Relaxed surfaces of Y2Zr2N3 (C2/m)

Miller indices refer to the conventional cell with roughly a = 11.5 Å, b = 3.4 Å, c = 5.8 Å, beta = 104.9°. A slab's termination, or an adsorbate's site, needn't be the most stable one. Unless it was free, the lattice is the bulk crystal's, which may come from another functional.

A (31-1) slab with Y4 beyond the crystal's formula (N24Y20Zr16), relaxed in r2SCAN:
60
Lattice="7.1952 0 0 1.975 12.3079 0 0 0 25.4333" pbc="T T F"
N 2.955 1.448 7.81
Y 3.923 3.531 7.802
Y 5.35 8.697 7.839
Zr 4.172 11.762 7.845
Y 0.651 2.23 7.881
Y 8.508 10.05 7.897
N 6.216 10.831 7.877
N 2.002 12.263 7.904
Zr 5.049 0.532 8.128
Zr 2.933 1.615 10.112
Zr 7.593 7.802 10.126
N 5.37 8.327 10.138
N 0.758 2.259 10.212
N 3.773 3.764 10.19
Y 1.539 4.609 10.234
N 5.034 0.685 10.312
Y 4.626 6.022 10.317
N 8.403 9.855 10.291
Y 6.131 10.708 10.34
Zr 5.812 2.774 10.43
N 2.393 6.964 10.367
Y 2.07 12.164 10.353
Zr 3.25 8.951 10.485
Zr 3.74 3.833 12.495
N 1.595 4.449 12.632
Zr 8.351 9.995 12.594
Y 4.941 0.622 12.733
Y 0.88 2.097 12.7
N 5.826 2.939 12.669
N 4.566 5.94 12.697
Y 5.507 8.237 12.673
N 3.231 9.087 12.737
Zr 6.641 5.031 12.84
Y 2.29 6.789 12.76
N 6.202 10.578 12.801
N 1.971 12.088 12.764
Zr 4.057 11.194 12.939
Zr 4.547 6.076 14.948
Zr 1.985 12.252 15.003
N 0.788 2.033 15.121
Y 5.726 2.863 15.081
Y 1.666 4.318 15.093
N 6.589 5.172 15.143
N 5.404 8.063 15.066
Y 3.171 9.004 15.116
N 5.064 0.46 15.221
Y 6.258 10.417 15.199
N 4.024 11.262 15.243
Zr 2.889 1.104 15.321
N 2.427 6.699 15.295
Zr 7.399 7.225 15.307
Zr 0.773 2.187 17.305
N 5.795 2.763 17.529
Y 6.484 4.976 17.536
Y 5.171 0.489 17.552
N 2.867 1.271 17.623
Zr 3.625 3.264 17.588
N 1.581 4.196 17.556
Y 2.447 6.33 17.595
Y 3.874 11.496 17.631

A (31-1) slab with NY6Zr2 beyond the crystal's formula (N28Y24Zr20), relaxed in r2SCAN:
72
Lattice="7.1952 0 0 1.975 12.3079 0 0 0 27.8806" pbc="T T F"
N 2.96 1.471 7.814
Y 3.905 3.566 7.836
Y 5.306 8.729 7.822
Zr 4.161 11.79 7.83
Y 0.645 2.248 7.892
Y 8.507 10.029 7.879
N 6.207 10.869 7.855
N 1.993 12.291 7.89
Zr 5.047 0.542 8.113
Zr 7.523 7.866 10.043
Zr 2.936 1.625 10.123
N 0.759 2.261 10.233
N 3.772 3.778 10.202
N 5.39 8.342 10.162
N 5.031 0.688 10.3
Y 1.488 4.538 10.256
Y 4.726 5.997 10.31
N 8.395 9.873 10.253
Y 6.11 10.722 10.319
Y 2.07 12.173 10.345
Zr 5.807 2.787 10.445
Zr 3.288 9.041 10.464
Zr 3.745 3.84 12.488
Zr 8.348 9.948 12.524
Y 4.945 0.632 12.729
Y 0.88 2.092 12.722
N 5.82 2.929 12.71
N 1.589 4.453 12.667
N 4.568 5.948 12.718
Y 5.466 8.228 12.695
N 3.226 9.101 12.718
N 6.188 10.595 12.746
Y 2.3 6.797 12.767
N 1.955 12.083 12.784
Zr 6.634 5.011 12.853
Zr 4.031 11.174 12.906
Zr 4.569 6.071 14.974
Zr 1.965 12.234 15.028
N 6.645 5.162 15.096
N 2.412 6.65 15.134
Y 6.299 10.448 15.114
N 5.035 0.484 15.213
N 0.805 2.008 15.171
Y 5.745 2.845 15.159
Y 1.68 4.305 15.152
N 5.373 8.143 15.163
Y 3.133 9.016 15.186
N 4.032 11.297 15.163
Zr 2.88 1.096 15.392
Zr 7.447 7.297 15.356
Zr 0.818 2.15 17.436
Zr 5.312 8.204 17.417
Y 6.53 5.072 17.536
Y 5.136 0.399 17.624
N 5.866 2.676 17.648
N 1.594 4.249 17.581
Y 2.49 6.523 17.561
N 7.4 7.372 17.628
Y 3.874 11.248 17.571
N 2.853 1.159 17.678
N 3.209 8.903 17.719
Zr 3.689 3.312 17.758
Zr 8.272 9.378 17.837
Zr 1.578 4.394 19.767
Y 2.72 1.371 20.045
Y 5.98 2.688 19.988
N 6.607 4.953 19.99
N 2.393 6.376 20.026
Y 7.288 7.215 20.002
N 3.665 3.465 20.066
Zr 4.439 5.455 20.05
Y 3.294 8.515 20.059

A (31-1) slab with NY2Zr2 beyond the crystal's formula (N28Y20Zr20), relaxed in r2SCAN:
68
Lattice="7.1952 0 0 1.975 12.3079 0 0 0 25.4333" pbc="T T F"
N 2.959 1.448 7.81
Y 0.784 2.441 7.844
Zr 6.749 5.64 7.796
N 7.54 7.621 7.822
Y 8.372 9.861 7.849
N 6.16 10.878 7.828
Zr 4.244 11.71 7.794
Y 3.838 3.808 7.908
N 1.597 4.718 7.877
N 4.599 6.123 7.855
Y 5.305 8.482 7.88
Zr 4.963 0.622 8.08
Zr 2.448 6.71 8.071
Zr 2.927 1.588 10.124
Zr 7.519 7.749 10.132
N 0.791 2.234 10.224
N 5.378 8.381 10.241
N 5.055 0.708 10.259
N 3.764 3.735 10.291
Y 1.519 4.556 10.315
Y 4.679 6.015 10.306
N 2.423 6.852 10.251
N 8.349 9.861 10.27
Y 6.113 10.716 10.294
Y 2.066 12.161 10.305
Zr 5.829 2.787 10.387
Zr 3.225 8.962 10.381
Zr 3.762 3.824 12.531
Zr 8.351 9.977 12.513
Y 4.961 0.634 12.704
Y 0.861 2.085 12.729
N 5.839 2.952 12.697
N 1.608 4.437 12.724
N 4.57 5.923 12.749
Y 2.347 6.786 12.708
Y 5.45 8.241 12.725
N 3.227 9.104 12.684
N 6.188 10.59 12.709
N 1.958 12.075 12.736
Zr 6.641 5.049 12.921
Zr 4.035 11.202 12.903
Zr 1.968 12.24 15.047
Y 5.731 2.866 15.128
Y 1.684 4.311 15.139
Zr 4.572 6.065 15.053
Y 3.118 9.011 15.127
Y 6.278 10.471 15.119
N 4.033 11.291 15.142
N 5.031 0.485 15.209
N 0.767 2.01 15.174
N 6.643 5.166 15.163
N 2.419 6.646 15.192
N 5.374 8.175 15.182
Zr 2.895 1.131 15.309
Zr 7.473 7.278 15.301
Zr 0.859 2.097 17.353
Zr 5.349 8.317 17.362
Y 3.959 11.219 17.526
Y 5.038 0.277 17.59
N 2.863 1.271 17.623
Zr 3.552 3.316 17.639
N 1.636 4.149 17.605
Y 6.62 5.165 17.584
Y 2.492 6.544 17.553
N 7.452 7.406 17.611
N 3.198 8.904 17.578
Zr 8.243 9.387 17.638
N 6.2 10.309 17.556

A (31-1) slab with Y4Zr2 beyond the crystal's formula (N24Y20Zr18), relaxed in r2SCAN:
62
Lattice="7.1952 0 0 1.975 12.3079 0 0 0 25.4333" pbc="T T F"
N 2.944 1.476 7.824
Zr 4.162 11.786 7.825
N 0.016 0.008 7.894
Y 0.672 2.28 7.884
Y 3.928 3.649 7.857
Y 5.304 8.585 7.857
Y 8.467 10.064 7.923
N 6.174 10.875 7.889
Zr 5.036 0.564 8.114
Zr 2.224 6.854 8.176
Zr 2.935 1.614 10.119
N 0.771 2.241 10.222
N 3.797 3.727 10.242
Y 4.674 6.006 10.238
N 2.408 6.83 10.24
Zr 7.525 7.862 10.192
N 5.391 8.369 10.187
N 5.026 0.686 10.296
Y 1.508 4.555 10.282
N 8.362 9.94 10.341
Y 6.098 10.724 10.331
Y 2.074 12.172 10.337
Zr 5.819 2.757 10.433
Zr 3.207 8.943 10.359
Zr 3.755 3.84 12.493
Zr 8.364 9.98 12.56
Y 4.938 0.622 12.728
Y 0.883 2.097 12.705
N 5.831 2.938 12.678
N 1.608 4.442 12.665
N 4.557 5.914 12.695
Y 2.355 6.799 12.712
Y 5.442 8.228 12.722
N 3.239 9.112 12.739
N 6.189 10.584 12.769
N 1.966 12.088 12.755
Zr 6.628 5.047 12.874
Zr 4.042 11.187 12.94
Zr 1.978 12.27 15
N 0.796 2.032 15.137
Y 5.723 2.855 15.096
Y 1.699 4.302 15.102
N 6.63 5.086 15.092
Zr 4.59 6.083 15.074
N 5.05 0.478 15.211
N 2.406 6.658 15.246
Zr 7.467 7.165 15.242
N 5.389 8.196 15.193
Y 3.123 9.02 15.195
Y 6.289 10.472 15.151
N 4 11.3 15.191
Zr 2.886 1.105 15.314
Zr 0.786 2.154 17.319
Zr 5.573 8.173 17.257
Y 5.149 0.438 17.549
N 5.806 2.711 17.539
N 1.623 4.152 17.545
Y 6.525 4.963 17.511
N 2.877 1.243 17.609
Zr 3.634 3.241 17.608
Y 2.492 6.441 17.576
Y 3.869 11.377 17.577
